Relaxed structures from a DFT study of SiMeCl3 adsorbed on fluorinated α-Al2O3(0001), with 15.3 bridging F per nm²

They can include metastable forms and reference structures, such as a clean host or a free molecule. Learned potentials proposed many of the starting structures, and made any amorphous part.

A slab (Al42CCl3F42H3O42Si), relaxed in r2SCAN+rVV10 with the first 28 atoms held:
134
Lattice="12.5758 0 0 -6.2879 10.891 0 0 0 27" pbc="T T F"
F 10.91 0.639 5
F 1.387 1.123 5.001
F 3.873 1.349 5.001
F 6.419 2.195 5.001
F 9.472 2.679 5
F -0.618 2.905 5
F 1.928 3.751 5
F 4.981 4.235 5
F 7.466 4.461 5
F -2.563 5.307 5
F 0.489 5.791 5
F 2.975 6.017 5
F 5.521 6.863 5
F -4.002 7.347 5
F -1.516 7.573 5
F 1.03 8.419 5.001
F 4.082 8.903 5
F 6.568 9.129 5
F -3.462 9.975 5
F -0.409 10.459 5
F 2.077 10.684 5
Al 5.391 1.038 5.824
Al 0.899 2.593 5.824
Al 8.984 4.149 5.824
Al 4.492 5.705 5.824
Al 0.001 7.261 5.824
Al -4.49 8.817 5.824
Al 3.594 10.373 5.824
Al 2.696 0.519 6.153
Al 10.78 2.075 6.153
Al 6.289 3.631 6.153
Al 1.797 5.186 6.152
Al -2.694 6.742 6.152
Al 5.391 8.298 6.152
Al 0.899 9.854 6.153
O 4.28 0.076 7.066
O 6.778 0.556 7.066
O 9.604 0.924 7.066
O -0.211 1.632 7.065
O 2.287 2.112 7.066
O 5.114 2.48 7.066
O 7.873 3.188 7.066
O 10.372 3.668 7.066
O 0.622 4.036 7.066
O 3.381 4.744 7.066
O 5.88 5.224 7.066
O 8.707 5.592 7.065
O -1.11 6.3 7.066
O 1.389 6.78 7.066
O 4.215 7.148 7.066
O 6.975 7.856 7.065
O -3.102 8.335 7.065
O -0.276 8.703 7.066
O 2.483 9.412 7.066
O 4.982 9.891 7.065
O -4.767 10.259 7.066
Al 0 0 7.881
Al 8.085 1.557 7.883
Al 3.594 3.112 7.88
Al -0.897 4.668 7.881
Al 7.187 6.224 7.881
Al 2.696 7.78 7.881
Al -1.796 9.335 7.879
Al 5.391 1.038 8.425
Al 0.899 2.594 8.425
Al 8.984 4.149 8.425
Al 4.492 5.706 8.426
Al 0.001 7.26 8.426
Al -4.491 8.816 8.425
Al 3.594 10.373 8.426
O 8.361 0.113 9.243
O 11.191 0.482 9.239
O 1.114 0.962 9.241
O 3.87 1.668 9.242
O 6.697 2.038 9.242
O 9.197 2.518 9.241
O -0.62 3.225 9.241
O 2.206 3.594 9.243
O 4.705 4.072 9.241
O 7.464 4.781 9.239
O -2.285 5.15 9.242
O 0.214 5.629 9.242
O 2.972 6.336 9.242
O 5.799 6.708 9.24
O 8.299 7.185 9.242
O -1.519 7.891 9.242
O 1.307 8.262 9.242
O 3.807 8.741 9.242
O 6.566 9.448 9.242
O -3.184 9.818 9.241
O -0.684 10.296 9.241
Al 2.695 0.519 10.159
Al 10.782 2.075 10.161
Al 6.29 3.632 10.16
Al 1.797 5.187 10.164
Al -2.695 6.74 10.164
Al 5.39 8.298 10.163
Al 0.899 9.854 10.161
Al 0.001 0 10.476
Al 8.089 1.558 10.481
Al 3.593 3.113 10.475
Al -0.898 4.667 10.478
Al 7.186 6.224 10.476
Al 2.695 7.781 10.477
Al -1.796 9.332 10.473
F 7.05 0.404 11.309
F 9.608 1.234 11.301
F -0.481 1.47 11.309
F 2.57 1.955 11.314
F 5.109 2.792 11.308
F 7.598 3.029 11.307
F -1.927 3.511 11.31
F 0.617 4.354 11.311
F 3.109 4.58 11.311
F 6.15 5.071 11.301
F 8.7 5.909 11.31
F -1.384 6.136 11.311
F 1.667 6.625 11.311
F 4.21 7.467 11.311
F 6.701 7.692 11.31
F -2.825 8.181 11.311
F -0.283 9.026 11.314
F 2.207 9.25 11.311
F 5.26 9.737 11.31
F -4.771 10.579 11.31
F -2.281 10.802 11.309
H 5.295 0.997 13.184
C 5.298 0.934 14.272
Cl 8.414 1.617 14.27
Cl 6.135 4.01 14.41
H 4.304 1.19 14.642
H -0.757 10.8 14.564
Si 6.549 2.089 14.959
Cl 6.587 1.999 16.995

A slab (Al42CCl3F42H3O42Si), relaxed in r2SCAN+rVV10 with the first 28 atoms held:
134
Lattice="12.5758 0 0 -6.2879 10.891 0 0 0 27" pbc="T T F"
F 10.91 0.639 5
F 1.387 1.123 5.001
F 3.873 1.349 5.001
F 6.419 2.195 5.001
F 9.472 2.679 5
F -0.618 2.905 5
F 1.928 3.751 5
F 4.981 4.235 5
F 7.466 4.461 5
F -2.563 5.307 5
F 0.489 5.791 5
F 2.975 6.017 5
F 5.521 6.863 5
F -4.002 7.347 5
F -1.516 7.573 5
F 1.03 8.419 5.001
F 4.082 8.903 5
F 6.568 9.129 5
F -3.462 9.975 5
F -0.409 10.459 5
F 2.077 10.684 5
Al 5.391 1.038 5.824
Al 0.899 2.593 5.824
Al 8.984 4.149 5.824
Al 4.492 5.705 5.824
Al 0.001 7.261 5.824
Al -4.49 8.817 5.824
Al 3.594 10.373 5.824
Al 2.696 0.519 6.153
Al 10.78 2.075 6.152
Al 6.289 3.631 6.152
Al 1.797 5.186 6.152
Al -2.693 6.742 6.152
Al 5.39 8.299 6.152
Al 0.899 9.854 6.152
O 4.28 0.076 7.066
O 6.778 0.556 7.065
O 9.605 0.924 7.065
O -0.212 1.632 7.066
O 2.287 2.112 7.066
O 5.113 2.48 7.066
O 7.873 3.188 7.065
O 10.371 3.668 7.066
O 0.622 4.035 7.066
O 3.382 4.744 7.066
O 5.88 5.224 7.066
O 8.707 5.592 7.066
O -1.11 6.3 7.066
O 1.389 6.779 7.066
O 4.215 7.147 7.066
O 6.975 7.856 7.066
O -3.103 8.335 7.066
O -0.276 8.703 7.066
O 2.483 9.411 7.066
O 4.982 9.891 7.066
O -4.768 10.259 7.066
Al 0.001 0 7.882
Al 8.085 1.556 7.879
Al 3.593 3.112 7.881
Al -0.897 4.668 7.883
Al 7.187 6.224 7.879
Al 2.696 7.779 7.881
Al -1.796 9.335 7.881
Al 5.39 1.037 8.425
Al 0.899 2.593 8.426
Al 8.984 4.149 8.425
Al 4.492 5.705 8.425
Al 0.001 7.26 8.425
Al -4.491 8.818 8.426
Al 3.594 10.371 8.425
O 8.36 0.111 9.24
O 11.189 0.481 9.24
O 1.113 0.961 9.242
O 3.871 1.669 9.242
O 6.697 2.038 9.242
O 9.196 2.516 9.24
O -0.623 3.225 9.243
O 2.208 3.594 9.24
O 4.707 4.074 9.242
O 7.464 4.78 9.242
O -2.286 5.149 9.243
O 0.214 5.629 9.242
O 2.972 6.336 9.241
O 5.799 6.706 9.242
O 8.299 7.184 9.241
O -1.519 7.893 9.24
O 1.308 8.261 9.242
O 3.807 8.74 9.242
O 6.565 9.448 9.243
O -3.184 9.818 9.242
O -0.684 10.296 9.242
Al 2.696 0.519 10.164
Al 10.78 2.073 10.161
Al 6.288 3.63 10.16
Al 1.799 5.186 10.161
Al -2.692 6.743 10.159
Al 5.39 8.3 10.164
Al 0.898 9.852 10.163
Al 0.001 0.002 10.478
Al 8.085 1.552 10.472
Al 3.594 3.112 10.477
Al -0.895 4.667 10.482
Al 7.186 6.225 10.473
Al 2.695 7.779 10.477
Al -1.796 9.335 10.477
F 7.056 0.401 11.31
F 9.599 1.238 11.303
F -0.484 1.473 11.306
F 2.566 1.957 11.31
F 5.111 2.799 11.31
F 7.602 3.022 11.31
F -1.936 3.514 11.31
F 0.624 4.347 11.301
F 3.111 4.582 11.309
F 6.165 5.067 11.314
F 8.701 5.91 11.311
F -1.384 6.139 11.308
F 1.666 6.623 11.31
F 4.21 7.466 11.311
F 6.702 7.691 11.312
F -2.826 8.18 11.309
F -0.282 9.021 11.31
F 2.209 9.248 11.31
F 5.26 9.737 11.312
F -4.772 10.578 11.311
F -2.281 10.804 11.311
H 8.806 4.177 13.2
C 8.787 4.232 14.288
Cl -0.626 4.646 14.288
Cl 10.617 1.62 14.425
H 8.658 5.274 14.586
H 7.938 3.653 14.656
Si 10.354 3.568 14.974
Cl 10.357 3.662 17.011

A slab (Al42CCl3F42H3O42Si), relaxed in r2SCAN+rVV10 with the first 28 atoms held:
134
Lattice="12.5758 0 0 -6.2879 10.891 0 0 0 27" pbc="T T F"
F 10.91 0.639 5
F 1.387 1.123 5.001
F 3.873 1.349 5.001
F 6.419 2.195 5.001
F 9.472 2.679 5
F -0.618 2.905 5
F 1.928 3.751 5
F 4.981 4.235 5
F 7.466 4.461 5
F -2.563 5.307 5
F 0.489 5.791 5
F 2.975 6.017 5
F 5.521 6.863 5
F -4.002 7.347 5
F -1.516 7.573 5
F 1.03 8.419 5.001
F 4.082 8.903 5
F 6.568 9.129 5
F -3.462 9.975 5
F -0.409 10.459 5
F 2.077 10.684 5
Al 5.391 1.038 5.824
Al 0.899 2.593 5.824
Al 8.984 4.149 5.824
Al 4.492 5.705 5.824
Al 0.001 7.261 5.824
Al -4.49 8.817 5.824
Al 3.594 10.373 5.824
Al 2.696 0.518 6.153
Al 10.78 2.075 6.152
Al 6.289 3.631 6.153
Al 1.797 5.187 6.152
Al -2.694 6.742 6.152
Al 5.39 8.298 6.152
Al 0.899 9.854 6.153
O 4.28 0.076 7.066
O 6.778 0.556 7.066
O 9.605 0.924 7.066
O -0.212 1.632 7.066
O 2.287 2.111 7.065
O 5.114 2.48 7.066
O 7.873 3.188 7.066
O 10.371 3.668 7.065
O 0.622 4.035 7.065
O 3.382 4.744 7.065
O 5.88 5.224 7.066
O 8.706 5.592 7.065
O -1.11 6.3 7.065
O 1.389 6.78 7.066
O 4.215 7.148 7.065
O 6.975 7.856 7.065
O -3.103 8.336 7.065
O -0.276 8.704 7.066
O 2.483 9.412 7.066
O 4.982 9.892 7.066
O -4.768 10.259 7.066
Al 0.001 0 7.881
Al 8.086 1.556 7.882
Al 3.594 3.112 7.878
Al -0.898 4.668 7.88
Al 7.187 6.224 7.881
Al 2.696 7.78 7.882
Al -1.795 9.335 7.881
Al 5.391 1.037 8.426
Al 0.898 2.593 8.424
Al 8.983 4.149 8.425
Al 4.494 5.706 8.425
Al 0.001 7.262 8.426
Al -4.49 8.817 8.425
Al 3.594 10.373 8.426
O 8.362 0.113 9.243
O 11.189 0.483 9.243
O 1.113 0.962 9.242
O 3.87 1.668 9.241
O 6.697 2.039 9.242
O 9.197 2.517 9.242
O -0.621 3.225 9.242
O 2.206 3.594 9.238
O 4.707 4.073 9.241
O 7.463 4.78 9.242
O -2.286 5.15 9.24
O 0.214 5.628 9.24
O 2.974 6.336 9.24
O 5.8 6.707 9.241
O 8.299 7.185 9.241
O -1.52 7.893 9.24
O 1.308 8.262 9.242
O 3.808 8.741 9.242
O 6.566 9.449 9.242
O -3.184 9.818 9.242
O -0.684 10.296 9.243
Al 2.696 0.518 10.161
Al 10.78 2.076 10.163
Al 6.29 3.631 10.164
Al 1.798 5.187 10.155
Al -2.695 6.743 10.161
Al 5.391 8.299 10.162
Al 0.9 9.853 10.165
Al 0.001 0.001 10.476
Al 8.085 1.556 10.477
Al 3.597 3.112 10.47
Al -0.899 4.67 10.476
Al 7.187 6.224 10.477
Al 2.696 7.778 10.48
Al -1.795 9.335 10.477
F 7.057 0.401 11.311
F 9.601 1.244 11.311
F -0.483 1.47 11.312
F 2.566 1.96 11.311
F 5.108 2.799 11.311
F 7.6 3.024 11.311
F -1.925 3.514 11.312
F 0.619 4.348 11.307
F 3.103 4.575 11.309
F 6.157 5.069 11.31
F 8.702 5.91 11.309
F -1.385 6.14 11.304
F 1.662 6.62 11.301
F 4.214 7.465 11.306
F 6.703 7.694 11.309
F -2.826 8.182 11.309
F -0.281 9.021 11.311
F 2.21 9.247 11.312
F 5.26 9.737 11.31
F -4.773 10.581 11.312
F -2.282 10.805 11.31
H 1.643 3.367 13.398
Cl 0.026 6.169 14.245
Cl 3.336 6.202 14.225
C 1.702 3.464 14.482
H 2.614 2.98 14.834
H 0.843 2.956 14.925
Si 1.695 5.237 14.964
Cl 1.71 5.43 16.994

A slab (Al42CCl3F42H3O42Si), relaxed in r2SCAN+rVV10 with the first 28 atoms held:
134
Lattice="12.5758 0 0 -6.2879 10.891 0 0 0 27" pbc="T T F"
F 10.91 0.639 5
F 1.387 1.123 5.001
F 3.873 1.349 5.001
F 6.419 2.195 5.001
F 9.472 2.679 5
F -0.618 2.905 5
F 1.928 3.751 5
F 4.981 4.235 5
F 7.466 4.461 5
F -2.563 5.307 5
F 0.489 5.791 5
F 2.975 6.017 5
F 5.521 6.863 5
F -4.002 7.347 5
F -1.516 7.573 5
F 1.03 8.419 5.001
F 4.082 8.903 5
F 6.568 9.129 5
F -3.462 9.975 5
F -0.409 10.459 5
F 2.077 10.684 5
Al 5.391 1.038 5.824
Al 0.899 2.593 5.824
Al 8.984 4.149 5.824
Al 4.492 5.705 5.824
Al 0.001 7.261 5.824
Al -4.49 8.817 5.824
Al 3.594 10.373 5.824
Al 2.696 0.519 6.153
Al 10.78 2.074 6.152
Al 6.289 3.631 6.153
Al 1.798 5.186 6.152
Al -2.694 6.743 6.152
Al 5.39 8.299 6.153
Al 0.899 9.854 6.153
O 4.28 0.077 7.066
O 6.779 0.556 7.066
O 9.605 0.924 7.066
O -0.212 1.632 7.066
O 2.287 2.112 7.066
O 5.114 2.48 7.066
O 7.873 3.188 7.066
O 10.371 3.668 7.065
O 0.622 4.036 7.065
O 3.382 4.744 7.066
O 5.88 5.224 7.066
O 8.706 5.592 7.066
O -1.11 6.3 7.065
O 1.388 6.779 7.065
O 4.215 7.147 7.066
O 6.975 7.856 7.066
O -3.103 8.335 7.066
O -0.277 8.704 7.066
O 2.483 9.412 7.066
O 4.982 9.892 7.066
O -4.768 10.259 7.066
Al 0.001 0 7.884
Al 8.085 1.556 7.881
Al 3.594 3.112 7.881
Al -0.897 4.668 7.878
Al 7.186 6.225 7.881
Al 2.695 7.78 7.881
Al -1.796 9.336 7.881
Al 5.391 1.037 8.426
Al 0.9 2.593 8.425
Al 8.982 4.151 8.425
Al 4.492 5.705 8.426
Al 0.001 7.261 8.425
Al -4.491 8.818 8.426
Al 3.594 10.371 8.426
O 8.363 0.114 9.243
O 11.188 0.483 9.241
O 1.111 0.962 9.244
O 3.87 1.669 9.242
O 6.698 2.039 9.243
O 9.196 2.518 9.239
O -0.622 3.226 9.239
O 2.206 3.594 9.242
O 4.706 4.073 9.242
O 7.463 4.781 9.242
O -2.286 5.151 9.241
O 0.215 5.629 9.241
O 2.972 6.335 9.241
O 5.799 6.706 9.242
O 8.299 7.185 9.242
O -1.519 7.892 9.242
O 1.307 8.261 9.24
O 3.807 8.739 9.24
O 6.565 9.449 9.242
O -3.183 9.818 9.241
O -0.683 10.296 9.242
Al 2.696 0.519 10.163
Al 10.78 2.076 10.15
Al 6.289 3.631 10.164
Al 1.798 5.186 10.163
Al -2.695 6.744 10.163
Al 5.39 8.299 10.165
Al 0.899 9.853 10.163
Al 0 0.001 10.484
Al 8.085 1.555 10.477
Al 3.594 3.111 10.477
Al -0.896 4.671 10.471
Al 7.186 6.225 10.477
Al 2.696 7.778 10.476
Al -1.796 9.336 10.477
F 7.058 0.4 11.312
F 9.603 1.252 11.31
F -0.489 1.478 11.307
F 2.565 1.956 11.311
F 5.109 2.798 11.311
F 7.601 3.024 11.312
F -1.928 3.517 11.307
F 0.614 4.354 11.311
F 3.107 4.579 11.312
F 6.159 5.069 11.312
F 8.702 5.91 11.311
F -1.384 6.136 11.311
F 1.666 6.623 11.31
F 4.21 7.464 11.31
F 6.701 7.694 11.311
F -2.825 8.181 11.31
F -0.281 9.021 11.311
F 2.207 9.246 11.307
F 5.253 9.737 11.306
F -4.768 10.574 11.307
F -2.28 10.805 11.31
H 10.657 2.57 13.549
Cl 3.178 10.366 14.148
Cl 0.151 0.017 14.276
C 10.639 2.406 14.626
Si 10.916 0.63 15
H 9.67 2.724 15.015
H -1.156 3.012 15.088
Cl 10.895 0.305 17.012
